Relaxed structures: Fm-3m KF(100) on F-43m CuI(100)

5 cells of KF(100) on 4 of CuI(100), with [031] along [01-1]; the film is strained by +1.5% and +1.5% in the plane and −0.3% along its normal. The learned potential PET-MAD placed the film on the substrate, for up to three pairs of terminations. DFT then relaxed up to 6 Å on each side of the interface, with the rest of the substrate held and the rest of the film rigid, and the same atoms of each slab alone.

The interface (28 Cu, 35 F, 28 I and 35 K atoms), relaxed in r2SCAN+rVV10:
126
Lattice="0 8.4643 0 -8.4643 0 0 0 0 50.4" pbc="T T F"
I -0.122 2.044 6.561
I -4.119 2.051 6.573
I -8.351 6.283 6.573
I -4.354 6.276 6.561
Cu -6.356 2.864 7.372
Cu -2.124 7.096 7.372
Cu -8.445 4.154 8.056
Cu -4.258 4.161 8.062
Cu -4.213 8.387 8.056
Cu -0.026 8.394 8.062
I -6.352 4.225 9.717
I -2.119 4.219 9.661
I -6.351 8.451 9.661
I -2.12 8.457 9.717
Cu -6.348 2.116 11.186
Cu -2.116 2.116 11.186
Cu -6.348 6.348 11.186
Cu -2.116 6.348 11.186
I -4.232 2.116 12.682
I 0 2.116 12.682
I -4.232 6.348 12.682
I 0 6.348 12.682
Cu -4.232 0 14.178
Cu 0 0 14.178
Cu -4.232 4.232 14.178
Cu 0 4.232 14.178
I -6.348 0 15.674
I -2.116 0 15.674
I -6.348 4.232 15.674
I -2.116 4.232 15.674
Cu -6.348 2.116 17.171
Cu -2.116 2.116 17.171
Cu -6.348 6.348 17.171
Cu -2.116 6.348 17.171
I -4.232 2.116 18.667
I 0 2.116 18.667
I -4.232 6.348 18.667
I 0 6.348 18.667
Cu -4.232 0 20.163
Cu 0 0 20.163
Cu -4.232 4.232 20.163
Cu 0 4.232 20.163
I -2.112 4.219 21.622
I -6.345 0.007 21.656
I -6.349 4.244 21.672
I -2.107 8.459 21.683
Cu -6.376 2.114 23.177
Cu -2.027 6.343 23.233
Cu -6.341 6.378 23.188
Cu -2.073 2.099 23.254
Cu -0.889 4.219 23.997
I -4.24 2.208 24.67
I -4.201 6.278 24.656
I -8.413 2.007 24.773
I -8.4 6.426 24.781
Cu -4.137 0.006 25.849
F -4.069 0.032 27.805
K -6.71 0.936 28.004
K -3.193 2.689 28.027
K -8.298 4.275 27.963
K -1.434 7.622 27.994
F -5.778 3.381 28.135
F -2.362 5.162 28.113
K -4.95 5.851 28.05
F -7.391 6.837 28.136
F -0.748 1.723 28.152
K -4.059 0.041 30.632
F -6.581 0.878 30.645
F -1.544 7.665 30.643
K -0.675 1.738 30.687
F -3.232 2.563 30.657
K -5.768 3.429 30.688
F -8.295 4.274 30.653
K -2.355 5.114 30.677
F -4.894 5.983 30.665
K -7.451 6.81 30.683
F -4.062 0.04 33.296
K -6.601 0.886 33.296
F -0.676 1.733 33.296
K -3.215 2.579 33.296
F -5.755 3.425 33.296
K -8.294 4.272 33.296
F -2.369 5.118 33.296
K -4.908 5.965 33.296
F -7.447 6.811 33.296
K -1.522 7.658 33.296
K -4.062 0.04 35.927
F -6.601 0.886 35.927
K -0.676 1.733 35.927
F -3.215 2.579 35.927
K -5.755 3.425 35.927
F -8.294 4.272 35.927
K -2.369 5.118 35.927
F -4.908 5.965 35.927
K -7.447 6.811 35.927
F -1.522 7.658 35.927
F -4.062 0.04 38.558
K -6.601 0.886 38.558
F -0.676 1.733 38.558
K -3.215 2.579 38.558
F -5.755 3.425 38.558
K -8.294 4.272 38.558
F -2.369 5.118 38.558
K -4.908 5.965 38.558
F -7.447 6.811 38.558
K -1.522 7.658 38.558
K -4.052 0.048 41.191
F -6.602 0.889 41.204
K -0.666 1.741 41.191
F -3.216 2.582 41.204
K -5.745 3.433 41.191
F -8.295 4.275 41.204
K -2.359 5.126 41.191
F -4.909 5.968 41.204
K -7.438 6.819 41.191
F -1.524 7.661 41.204
F -4.064 0.039 43.804
K -6.601 0.886 43.824
F -0.678 1.732 43.804
K -3.216 2.579 43.824
F -5.757 3.424 43.804
K -8.294 4.272 43.824
F -2.371 5.117 43.804
K -4.908 5.965 43.824
F -7.45 6.81 43.804
K -1.523 7.658 43.824

The strained slab of Fm-3m KF(100) alone (35 F and 35 K atoms), relaxed in r2SCAN+rVV10:
70
Lattice="0 8.4643 0 -8.4643 0 0 0 0 28.8" pbc="T T F"
F -4.058 0.04 6.52
K -6.597 0.886 6.503
F -0.672 1.732 6.52
K -3.211 2.579 6.503
F -5.751 3.425 6.52
K -8.29 4.272 6.503
F -2.365 5.118 6.52
K -4.904 5.965 6.503
F -7.444 6.811 6.52
K -1.518 7.658 6.503
K -4.057 0.04 9.139
F -6.598 0.886 9.13
K -0.671 1.732 9.139
F -3.212 2.579 9.13
K -5.75 3.425 9.139
F -8.291 4.272 9.13
K -2.364 5.118 9.139
F -4.905 5.965 9.13
K -7.443 6.811 9.139
F -1.519 7.658 9.13
F -4.057 0.039 11.769
K -6.596 0.886 11.769
F -0.671 1.732 11.769
K -3.211 2.579 11.769
F -5.75 3.425 11.769
K -8.289 4.271 11.769
F -2.364 5.118 11.769
K -4.903 5.964 11.769
F -7.443 6.811 11.769
K -1.518 7.657 11.769
K -4.057 0.039 14.4
F -6.596 0.886 14.4
K -0.671 1.732 14.4
F -3.211 2.579 14.4
K -5.75 3.425 14.4
F -8.289 4.271 14.4
K -2.364 5.118 14.4
F -4.903 5.964 14.4
K -7.443 6.811 14.4
F -1.518 7.657 14.4
F -4.057 0.039 17.031
K -6.596 0.886 17.031
F -0.671 1.732 17.031
K -3.211 2.579 17.031
F -5.75 3.425 17.031
K -8.289 4.271 17.031
F -2.364 5.118 17.031
K -4.903 5.964 17.031
F -7.443 6.811 17.031
K -1.518 7.657 17.031
K -4.048 0.047 19.664
F -6.598 0.889 19.677
K -0.662 1.74 19.664
F -3.212 2.582 19.677
K -5.74 3.433 19.664
F -8.29 4.275 19.677
K -2.355 5.126 19.664
F -4.905 5.968 19.677
K -7.433 6.819 19.664
F -1.519 7.66 19.677
F -4.059 0.038 22.277
K -6.596 0.886 22.297
F -0.673 1.731 22.277
K -3.211 2.579 22.297
F -5.752 3.424 22.277
K -8.289 4.272 22.297
F -2.366 5.117 22.277
K -4.904 5.965 22.297
F -7.445 6.81 22.277
K -1.518 7.657 22.297

The interface (28 Cu, 35 F, 28 I and 35 K atoms), relaxed in r2SCAN+rVV10:
126
Lattice="0 8.4643 0 -8.4643 0 0 0 0 53.76" pbc="T T F"
I -0.016 2.108 6.576
I -4.248 6.34 6.576
Cu -0.004 0.801 8.679
Cu -0.004 3.424 8.674
Cu -4.236 5.033 8.679
Cu -4.236 7.657 8.674
I -6.351 0.002 9.896
I -6.354 4.23 9.896
I -2.119 4.234 9.896
I -2.121 8.462 9.896
Cu -6.338 2.115 11.402
Cu -2.122 2.115 11.398
Cu -6.355 6.347 11.398
Cu -2.106 6.347 11.402
I -4.232 2.116 12.902
I 0 2.116 12.902
I -4.232 6.348 12.902
I 0 6.348 12.902
Cu -4.232 0 14.398
Cu 0 0 14.398
Cu -4.232 4.232 14.398
Cu 0 4.232 14.398
I -6.348 0 15.894
I -2.116 0 15.894
I -6.348 4.232 15.894
I -2.116 4.232 15.894
Cu -6.348 2.116 17.39
Cu -2.116 2.116 17.39
Cu -6.348 6.348 17.39
Cu -2.116 6.348 17.39
I -4.232 2.116 18.887
I 0 2.116 18.887
I -4.232 6.348 18.887
I 0 6.348 18.887
Cu -4.232 0 20.383
Cu 0 0 20.383
Cu -4.232 4.232 20.383
Cu 0 4.232 20.383
I -6.348 0 21.879
I -2.116 0 21.879
I -6.348 4.232 21.879
I -2.116 4.232 21.879
Cu -6.359 2.126 23.387
Cu -2.107 2.11 23.391
Cu -6.367 6.343 23.378
Cu -2.115 6.356 23.381
I -4.235 2.121 24.896
I -0.001 2.087 24.922
I -0.007 6.308 24.881
I -4.243 6.363 24.856
Cu -5.038 0.011 26.107
Cu -3.439 4.234 26.083
Cu -0.855 4.174 26.125
Cu -7.653 8.413 26.11
I -2.177 4.544 28.186
I -6.336 8.28 28.195
F -4.505 0.458 31.372
K -7.047 1.355 31.412
F -1.115 2.175 31.405
K -3.653 2.991 31.363
F -6.178 3.868 31.404
K -0.231 4.71 31.389
F -2.784 5.537 31.357
K -5.33 6.389 31.372
F -7.868 7.263 31.38
K -1.95 8.095 31.352
K -4.494 0.472 34.001
F -7.033 1.323 34.001
K -1.112 2.166 34.011
F -3.647 3.011 33.98
K -6.173 3.865 34.015
F -0.252 4.71 33.988
K -2.791 5.55 33.995
F -5.331 6.399 33.983
K -7.873 7.246 34.005
F -1.954 8.087 33.971
F -4.487 0.477 36.63
K -7.026 1.324 36.63
F -1.101 2.17 36.63
K -3.64 3.016 36.63
F -6.179 3.863 36.63
K -0.254 4.709 36.63
F -2.794 5.556 36.63
K -5.333 6.402 36.63
F -7.872 7.249 36.63
K -1.947 8.095 36.63
K -4.487 0.477 39.261
F -7.026 1.324 39.261
K -1.101 2.17 39.261
F -3.64 3.016 39.261
K -6.179 3.863 39.261
F -0.254 4.709 39.261
K -2.794 5.556 39.261
F -5.333 6.402 39.261
K -7.872 7.249 39.261
F -1.947 8.095 39.261
F -4.487 0.477 41.892
K -7.026 1.324 41.892
F -1.101 2.17 41.892
K -3.64 3.016 41.892
F -6.179 3.863 41.892
K -0.254 4.709 41.892
F -2.794 5.556 41.892
K -5.333 6.402 41.892
F -7.872 7.249 41.892
K -1.947 8.095 41.892
K -4.477 0.485 44.526
F -7.027 1.327 44.538
K -1.091 2.178 44.526
F -3.641 3.02 44.538
K -6.17 3.871 44.526
F -0.256 4.712 44.538
K -2.784 5.564 44.526
F -5.334 6.405 44.538
K -7.863 7.256 44.526
F -1.948 8.098 44.538
F -4.489 0.476 47.138
F -1.103 2.169 47.138
F -6.181 3.862 47.138
F -2.796 5.555 47.138
F -7.874 7.247 47.138
K -7.026 1.324 47.159
K -3.64 3.017 47.159
K -0.255 4.71 47.159
K -5.333 6.402 47.159
K -1.947 8.095 47.159
